Relaxed surfaces of GaCr3W2 (P-3m1)

Miller indices refer to the conventional cell with roughly a = 4.2 Å, c = 5.1 Å. A slab's termination, or an adsorbate's site, needn't be the most stable one. Unless it was free, the lattice is the bulk crystal's, which may come from another functional.

A (0001) slab (6 Cr, 2 Ga and 4 W atoms, net moment 9.6 μB), relaxed in r2SCAN with the first 6 atoms held:
12
Lattice="4.2468 0 0 -2.1234 3.6778 0 0 0 24.2637" pbc="T T F"
Cr 0 0 9.986
W 0 2.452 10.919
Cr 2.123 1.226 11.662
Ga 0 0 12.602
Cr 0 2.452 13.541
W 2.123 1.226 14.284
Ga 0 0 7.495
Cr 0 2.452 8.357
W 2.123 1.226 8.895
Cr 0 0 15.214
W 0 2.452 16.047
Cr 2.123 1.226 16.883

A (01-12) slab (15 Cr, 5 Ga and 10 W atoms, net moment 22.5 μB), relaxed in r2SCAN:
30
Lattice="4.2468 0 0 0 9.0264 0 0 0 23.377" pbc="T T F"
Cr 2.123 1.542 7.415
W 0 6.055 7.397
Ga 0 9.016 7.369
W 0 3.026 7.498
Cr 2.123 4.536 7.469
Cr 2.123 7.459 7.512
W 2.123 0.025 9.505
Cr 0 4.521 9.469
Cr 0 7.5 9.545
Cr 0 1.48 9.58
Ga 2.123 2.998 9.606
W 2.123 5.969 9.622
W 0 3.015 11.645
Cr 2.123 7.533 11.628
Cr 2.123 1.481 11.689
Cr 2.123 4.456 11.749
Ga 0 5.994 11.689
W 0 8.973 11.732
Cr 0 1.482 13.797
Cr 0 4.488 13.832
W 2.123 6.019 13.755
Ga 2.123 8.99 13.771
W 2.123 2.937 13.872
Cr 0 7.467 13.908
Cr 2.123 4.529 15.865
Cr 2.123 7.452 15.908
W 0 8.962 15.879
Cr 2.123 1.419 15.962
Ga 0 2.972 16.008
W 0 5.933 15.98

A (10-11) slab (12 Cr, 4 Ga and 8 W atoms, net moment 15.4 μB), relaxed in r2SCAN with the first 12 atoms held:
24
Lattice="4.2468 0 0 2.1234 6.3951 0 0 0 25.3449" pbc="T T F"
W 4.247 0.083 10.449
Ga 2.123 2.165 10.414
W 4.247 4.246 10.379
Cr 2.123 4.305 11.918
Cr 4.247 6.381 11.88
Cr 4.247 2.229 11.957
Ga 4.247 0.05 13.423
W 2.123 2.131 13.387
W 4.247 4.363 13.458
Cr 4.247 2.19 14.927
Cr 2.123 4.266 14.888
Cr 2.123 0.113 14.966
Ga 4.247 4.255 7.343
W 2.123 2.28 7.547
W 2.123 6.224 7.508
Cr 2.123 0.034 8.829
Cr 4.247 2.094 8.829
Cr 2.123 4.323 8.933
W 4.247 0.002 16.407
Ga 4.247 4.326 16.435
W 2.123 2.251 16.459
Cr 4.247 2.134 17.944
Cr 2.123 0.102 17.95
Cr 2.123 4.339 18.016

A (11-20) slab (15 Cr, 5 Ga and 10 W atoms, net moment 23.1 μB), relaxed in r2SCAN:
30
Lattice="5.2317 0 0 0 7.3556 0 0 0 23.2335" pbc="T T F"
Ga 0 0 7.327
Cr 2.616 0 7.407
W 1.675 2.424 7.399
Cr 4.274 2.475 7.394
Cr 0.958 4.881 7.394
W 3.557 4.931 7.399
Cr 2.616 3.678 9.431
Cr 0.934 1.249 9.477
W 3.555 1.221 9.513
Ga 0 3.678 9.543
W 1.676 6.134 9.513
Cr 4.298 6.107 9.477
Ga 0 0 11.617
Cr 2.616 0 11.617
Cr 4.299 2.445 11.617
W 1.689 2.456 11.617
Cr 0.933 4.911 11.617
W 3.543 4.9 11.617
W 3.555 1.221 13.721
Ga 0 3.678 13.69
W 1.676 6.134 13.721
Cr 0.934 1.249 13.756
Cr 2.616 3.678 13.802
Cr 4.298 6.107 13.756
Cr 2.616 0 15.826
W 1.675 2.424 15.834
Cr 4.274 2.475 15.839
Cr 0.958 4.881 15.839
W 3.557 4.931 15.834
Ga 0 0 15.907

A (10-10) slab (9 Cr, 3 Ga and 6 W atoms, net moment 12.5 μB), relaxed in r2SCAN with the first 6 atoms held:
18
Lattice="4.2468 0 0 0 5.2317 0 0 0 24.5475" pbc="T T F"
Cr 0 0.94 11.048
W 0 3.549 11.048
W 2.123 1.682 12.274
Cr 2.123 4.292 12.274
Ga 0 0 13.5
Cr 0 2.616 13.5
Cr 2.123 0.813 7.421
W 2.123 3.429 7.498
W 0 1.666 8.616
Cr 0 4.261 8.59
Cr 2.123 2.624 9.777
Ga 2.123 5.226 9.864
Cr 2.123 0.956 14.706
W 2.123 3.556 14.707
W 0 1.67 15.971
Cr 0 4.301 15.961
Ga 2.123 0.065 17.086
Cr 2.123 2.654 17.136

A (01-11) slab (24 Cr, 8 Ga and 16 W atoms, net moment 33.5 μB), relaxed in r2SCAN:
48
Lattice="4.2468 0 0 0 12.7901 0 0 0 26.775" pbc="T T F"
Cr 0 2.191 7.393
W 2.123 3.624 7.948
W 0 9.981 8.052
Cr 0 4.933 8.443
Cr 2.123 11.295 8.441
Ga 2.123 6.436 8.846
Ga 0 12.765 8.855
Cr 2.123 1.476 9.339
Cr 0 7.878 9.384
W 0 2.772 9.94
W 2.123 9.155 9.884
Cr 0 10.628 10.336
Cr 2.123 4.242 10.364
W 2.123 12.112 10.85
W 0 5.724 10.855
Cr 0 0.64 11.419
Cr 2.123 7.046 11.424
Ga 2.123 2.115 11.895
Ga 0 8.521 11.912
Cr 0 3.581 12.348
Cr 2.123 9.978 12.325
W 2.123 4.907 12.931
W 0 11.293 12.931
Cr 0 6.373 13.393
Cr 2.123 12.763 13.382
W 0 1.438 13.844
W 2.123 7.842 13.844
Cr 2.123 2.764 14.427
Cr 0 9.158 14.45
Ga 0 4.23 14.88
Ga 2.123 10.614 14.863
Cr 2.123 5.705 15.356
Cr 0 12.09 15.351
W 2.123 0.622 15.92
W 0 7.024 15.925
Cr 0 2.104 16.411
Cr 2.123 8.508 16.439
W 2.123 3.574 16.835
W 0 9.98 16.891
Cr 0 4.869 17.436
Cr 2.123 11.257 17.391
Ga 2.123 6.37 17.92
Ga 0 12.7 17.929
Cr 2.123 1.412 18.332
Cr 0 7.84 18.334
W 2.123 9.155 18.723
W 0 2.721 18.827
Cr 2.123 4.154 19.382

A (10-12) slab (15 Cr, 5 Ga and 10 W atoms, net moment 20.6 μB), relaxed in r2SCAN:
30
Lattice="4.2468 0 0 0 9.0264 0 0 0 24.5875" pbc="T T F"
Cr 0 5.65 7.363
W 2.123 1.215 7.535
Ga 0 3.081 7.976
Cr 2.123 7.666 7.962
Cr 0 0.597 8.709
W 2.123 4.955 8.669
Cr 2.123 2.534 9.489
W 0 7.122 9.463
Cr 0 4.542 10.138
Ga 2.123 0.021 10.177
W 0 2.029 10.845
Cr 2.123 6.505 10.794
W 2.123 4.105 11.638
Cr 0 8.589 11.62
Cr 2.123 1.551 12.294
Ga 0 6.065 12.294
W 2.123 8.024 12.949
Cr 0 3.54 12.967
W 0 1.074 13.742
Cr 2.123 5.624 13.794
Ga 2.123 3.082 14.41
Cr 0 7.588 14.449
Cr 2.123 0.569 15.098
W 0 5.007 15.125
Cr 0 2.506 15.878
W 2.123 7.174 15.919
Ga 0 0.021 16.612
Cr 2.123 4.464 16.625
W 2.123 1.888 17.053
Cr 0 6.479 17.225

A (20-21) slab (36 Cr, 12 Ga and 24 W atoms, net moment 50.1 μB), relaxed in r2SCAN:
72
Lattice="8.4935 0 0 2.1234 11.0909 0 0 0 25.1491" pbc="T T F"
Cr 8.494 2.371 7.422
W 2.169 6.678 7.849
W 6.324 6.72 7.854
Cr 2.148 0.466 7.952
Cr 6.347 0.46 7.952
Ga 4.249 4.843 8.208
Ga 8.491 4.897 8.183
Cr 2.127 9.278 8.439
Cr 6.365 9.319 8.473
W 2.164 2.986 8.827
W 6.331 2.984 8.832
Cr 4.25 7.317 9.116
Cr 8.489 7.316 9.084
W 8.494 0.746 9.38
W 4.248 0.801 9.405
Cr 2.132 5.387 9.725
Cr 6.361 5.393 9.719
Ga 8.5 9.824 9.948
Ga 4.239 9.826 9.951
Cr 8.495 3.233 10.203
Cr 4.247 3.233 10.251
W 2.12 7.86 10.589
W 6.373 7.867 10.595
Cr 2.124 1.258 10.799
Cr 6.371 1.256 10.797
W 4.249 5.707 11.141
W 8.491 5.699 11.126
Cr 2.122 10.345 11.441
Cr 6.371 10.353 11.428
Ga 2.115 3.702 11.738
Ga 6.379 3.706 11.73
Cr 4.245 8.197 11.98
Cr 8.495 8.189 11.979
W 4.246 1.715 12.325
W 8.494 1.721 12.307
Cr 2.12 6.183 12.574
Cr 6.374 6.185 12.575
W 8.493 10.647 12.842
W 4.247 10.653 12.824
Cr 4.249 4.171 13.169
Cr 8.492 4.179 13.17
Ga 2.114 8.662 13.419
Ga 6.379 8.666 13.411
Cr 2.122 2.015 13.721
Cr 6.372 2.023 13.708
W 4.245 6.661 14.008
W 8.496 6.668 14.023
Cr 4.246 0.019 14.35
Cr 8.493 0.021 14.352
W 2.12 4.501 14.554
W 6.374 4.508 14.56
Cr 4.247 9.135 14.898
Cr 8.492 9.135 14.946
Ga 4.254 2.542 15.198
Ga 8.487 2.544 15.201
Cr 2.133 6.974 15.43
Cr 6.361 6.98 15.424
W 2.122 0.476 15.744
W 6.369 0.531 15.769
Cr 4.243 5.051 16.033
Cr 8.498 5.052 16.065
W 2.163 9.384 16.318
W 6.33 9.382 16.322
Cr 2.129 3.049 16.676
Cr 6.366 3.09 16.71
Ga 4.245 7.525 16.941
Ga 8.496 7.471 16.966
Cr 4.222 0.811 17.197
Cr 8.516 0.817 17.197
W 2.169 5.648 17.295
W 6.325 5.69 17.3
Cr 8.493 9.997 17.727

A (10-13) slab (42 Cr, 14 Ga and 28 W atoms, net moment 59.1 μB), relaxed in r2SCAN:
84
Lattice="8.4935 0 0 2.1234 12.2109 0 0 0 25.7701" pbc="T T F"
Cr 8.493 1.136 7.382
W 2.124 10.807 7.751
W 6.369 10.946 7.834
Cr 2.125 8.287 8.019
Cr 6.367 8.316 8.014
Ga 2.124 5.692 8.183
Ga 6.37 5.706 8.177
Cr 2.143 3.004 8.339
Cr 6.351 3.008 8.336
W 2.12 0.341 8.783
W 6.374 0.341 8.783
Cr 4.256 10.046 8.946
Cr 8.484 10.047 8.945
W 4.247 7.405 9.144
W 8.493 7.409 9.142
Cr 4.248 4.882 9.501
Cr 8.492 4.901 9.496
Ga 4.248 2.201 9.69
Ga 8.493 2.266 9.741
Cr 2.123 11.84 9.928
Cr 6.37 11.821 9.987
W 2.124 9.31 10.341
W 6.37 9.307 10.35
Cr 2.123 6.703 10.53
Cr 6.37 6.713 10.523
W 2.125 4.067 10.715
W 6.369 4.071 10.71
Cr 2.13 1.517 11.094
Cr 6.364 1.518 11.095
Ga 4.241 11.124 11.356
Ga 8.5 11.125 11.356
Cr 4.246 8.511 11.512
Cr 8.494 8.513 11.512
W 4.246 5.984 11.877
W 8.494 5.986 11.877
Cr 4.245 3.35 12.09
Cr 8.495 3.355 12.088
W 4.246 0.758 12.324
W 8.495 0.756 12.31
Cr 2.124 10.431 12.705
Cr 6.37 10.428 12.717
Ga 2.123 7.806 12.885
Ga 6.37 7.806 12.885
Cr 2.123 5.181 13.065
Cr 6.371 5.184 13.053
W 6.371 2.644 13.446
W 2.122 2.645 13.46
Cr 2.122 0.046 13.682
Cr 6.372 0.051 13.68
W 4.246 9.627 13.893
W 8.494 9.629 13.894
Cr 4.246 7.099 14.258
Cr 8.494 7.101 14.258
Ga 4.241 4.487 14.414
Ga 8.5 4.488 14.414
Cr 4.253 1.883 14.675
Cr 8.487 1.884 14.676
W 2.122 11.545 15.055
W 6.371 11.541 15.06
Cr 2.123 8.909 15.24
Cr 6.37 8.899 15.248
W 2.123 6.302 15.429
W 6.371 6.305 15.42
Cr 2.123 3.772 15.842
Cr 6.37 3.791 15.783
Ga 2.124 1.135 16.03
Ga 6.369 1.201 16.081
Cr 4.249 10.711 16.274
Cr 8.492 10.73 16.269
W 4.248 8.203 16.628
W 8.493 8.208 16.626
Cr 4.256 5.565 16.825
Cr 8.485 5.567 16.824
W 4.243 3.06 16.987
W 8.497 3.061 16.987
Cr 4.265 0.393 17.434
Cr 8.474 0.398 17.431
Ga 2.123 9.92 17.587
Ga 6.37 9.906 17.593
Cr 2.121 7.325 17.751
Cr 6.373 7.296 17.756
W 6.371 4.666 17.936
W 2.123 4.806 18.019
Cr 2.124 2.265 18.388

A (10-14) slab (27 Cr, 9 Ga and 18 W atoms, net moment 38.8 μB), relaxed in r2SCAN with the first 18 atoms held:
54
Lattice="4.2468 0 0 0 15.6138 0 0 0 27.1211" pbc="T T F"
W 0 0.007 12.299
Cr 0 7.811 12.293
Cr 0 2.629 12.357
W 0 5.252 12.415
Ga 0 10.436 12.357
Cr 0 13.061 12.421
Cr 2.123 4.346 13.526
W 2.123 12.155 13.532
W 2.123 1.787 13.647
Ga 2.123 6.971 13.59
Cr 2.123 14.778 13.59
Cr 2.123 9.596 13.653
Cr 0 0.881 14.758
Ga 0 3.506 14.822
W 0 8.69 14.764
Cr 0 11.313 14.822
Cr 0 6.131 14.886
W 0 13.936 14.88
Cr 0 11.516 7.582
W 0 14.013 7.601
Cr 2.123 13.2 8.648
Cr 2.123 7.898 8.739
W 2.123 10.526 8.693
W 2.123 0.085 8.865
Cr 0 14.822 9.833
Ga 0 1.802 9.858
W 0 6.998 9.936
Cr 0 9.597 9.879
Cr 0 4.439 9.956
W 0 12.239 9.983
W 2.123 3.422 11.023
Cr 2.123 11.299 11.028
Cr 2.123 6.093 11.123
Cr 2.123 0.894 11.18
W 2.123 8.746 11.185
Ga 2.123 13.906 11.163
W 2.123 5.226 16.003
Cr 2.123 7.829 16.019
Cr 2.123 13.029 16.004
Ga 2.123 0.031 16.052
Cr 2.123 2.659 16.107
W 2.123 10.504 16.211
W 0 1.752 17.218
Cr 0 9.536 17.161
Cr 0 4.358 17.259
Ga 0 12.105 17.256
Cr 0 14.753 17.351
W 0 7.041 17.484
Cr 2.123 6.058 18.41
Ga 2.123 8.672 18.371
Cr 2.123 0.94 18.523
W 2.123 3.568 18.639
Ga 0 5.189 19.612
Cr 0 2.553 19.665
